Relaxed surfaces of Ti2Si2AlGe (Amm2)

Miller indices refer to the conventional cell with roughly a = 3.6 Å, b = 3.6 Å, c = 13.7 Å. A slab's termination, or an adsorbate's site, needn't be the most stable one. Unless it was free, the lattice is the bulk crystal's, which may come from another functional.

A (001) slab (2 Al, 2 Ge, 4 Si and 4 Ti atoms), relaxed in r2SCAN with the first 4 atoms held:
12
Lattice="3.6169 0 0 0 3.6264 0 0 0 26.2733" pbc="T T F"
Ge 1.808 0 12.041
Al 0 1.813 12.093
Ti 1.808 1.813 14.181
Si 0 0 14.669
Ti 1.808 0 7.617
Si 0 1.813 7.704
Si 1.808 1.813 9.516
Ti 0 0 9.934
Si 1.808 0 16.314
Ti 0 1.813 16.782
Al 0 0 18.825
Ge 1.808 1.813 18.925

A (001) slab (2 Al, 2 Ge, 4 Si and 4 Ti atoms), relaxed in r2SCAN with the first 4 atoms held:
12
Lattice="3.6169 0 0 0 3.6264 0 0 0 26.29" pbc="T T F"
Si 1.808 0 11.596
Ti 0 1.813 12.109
Al 0 0 14.233
Ge 1.808 1.813 14.181
Ge 1.808 0 7.311
Al 0 1.813 7.451
Ti 1.808 1.813 9.512
Si 0 0 9.942
Ti 1.808 0 16.356
Si 0 1.813 16.78
Si 1.808 1.813 18.55
Ti 0 0 18.697

A (113) slab (5 Al, 5 Ge, 10 Si and 10 Ti atoms), relaxed in r2SCAN with the first 6 atoms held:
30
Lattice="5.1218 0 0 1.2703 7.8367 0 0 0 23.9515" pbc="T T F"
Si 3.858 3.572 11.814
Ti 5.142 1.108 11.898
Ge 2.574 6.452 11.965
Al 5.135 6.497 11.99
Si 2.581 1.534 12.137
Ti 1.297 4.019 12.066
Ge 1.136 1.235 7.253
Si 3.843 6.14 7.296
Al 3.689 1.133 7.391
Si 2.568 4.099 7.532
Ti 5.09 3.737 7.633
Ti 1.26 6.433 7.671
Si 1.297 4.811 9.629
Al 2.521 7.796 9.644
Ti 2.564 2.399 9.677
Ge 5.078 7.718 9.678
Ti 3.82 5.258 9.822
Si 5.14 2.716 9.912
Si 1.317 2.376 14.043
Ti 3.858 7.691 14.122
Ge 5.154 5.197 14.232
Si 5.13 0.308 14.312
Ti 3.882 2.738 14.311
Al 2.603 5.171 14.332
Ti 1.285 6.524 16.252
Si 3.89 0.992 16.365
Ti 1.345 1.418 16.359
Al 5.004 4.074 16.577
Ge 2.448 3.882 16.699
Si 3.85 6.818 16.663

A (115) slab (6 Al, 6 Ge, 12 Si and 12 Ti atoms), relaxed in r2SCAN with the first 15 atoms held:
36
Lattice="5.1218 0 0 -1.2974 9.362 0 0 0 25.4172" pbc="T T F"
Ge 0.02 2.248 10.558
Al 2.581 2.286 10.593
Ti 3.858 4.685 11.087
Si 1.297 5.042 11.421
Si 2.574 7.098 11.593
Ti 0.014 7.472 11.944
Ge 2.588 0.497 12.426
Al 0.027 0.535 12.462
Ti 1.304 2.934 12.955
Si 3.865 3.29 13.289
Si 0.02 5.347 13.462
Ti 2.581 5.721 13.812
Al 1.297 8.146 14.33
Ge 3.858 8.108 14.295
Ti 3.872 1.183 14.824
Si 1.252 8.68 7.616
Ti 3.786 8.407 7.66
Si 3.849 1.376 7.859
Ti 1.262 1.522 8.307
Ge 2.466 4.082 8.51
Al -0.111 4.004 8.613
Ti 1.306 6.495 9.281
Si 3.873 6.69 9.477
Si 0.014 8.844 9.824
Ti 2.553 9.206 10.071
Si 1.275 1.553 15.098
Si 2.567 3.608 15.322
Ti -0.004 3.934 15.619
Ge 1.174 6.401 16.304
Al 3.733 6.357 16.411
Ti -0.014 8.871 16.585
Si 2.556 9.047 17.054
Si 0.045 1.743 17.282
Ti 2.642 2.054 17.335
Al 1.538 4.464 17.89
Ge 4.167 3.962 18.303

A (111) slab (5 Al, 5 Ge, 10 Si and 10 Ti atoms), relaxed in r2SCAN with the first 10 atoms held:
30
Lattice="5.1218 0 0 -1.2838 6.9497 0 0 0 26.5125" pbc="T T F"
Ge 3.858 2.213 11.602
Al 1.297 2.264 11.611
Si 3.858 6.387 12.384
Ti 1.297 6.891 12.479
Ti 0.02 4.081 13.255
Si 2.581 4.56 13.345
Ge 1.304 1.741 14.119
Al 3.865 1.792 14.128
Si 1.304 5.915 14.901
Ti 3.865 6.419 14.996
Si -0.037 0.361 7.335
Ti 2.527 0.66 7.611
Si 2.589 5.415 8.224
Ti -0.004 5.13 8.405
Ge 1.209 2.7 8.697
Al 3.778 2.728 8.954
Ti -0.027 0.347 9.994
Si 1.283 6.848 9.963
Ti 2.578 4.584 10.768
Si 0.026 4.969 10.886
Ti 2.587 3.625 15.773
Si -0.011 4.16 15.858
Ge 3.911 1.261 16.607
Al 1.357 1.315 16.681
Ti 1.316 5.91 17.545
Si 3.882 5.471 17.714
Ti 0.042 3.168 18.138
Si 2.576 3.569 18.459
Al 3.676 1.089 19.118
Ge 1.143 0.663 19.161
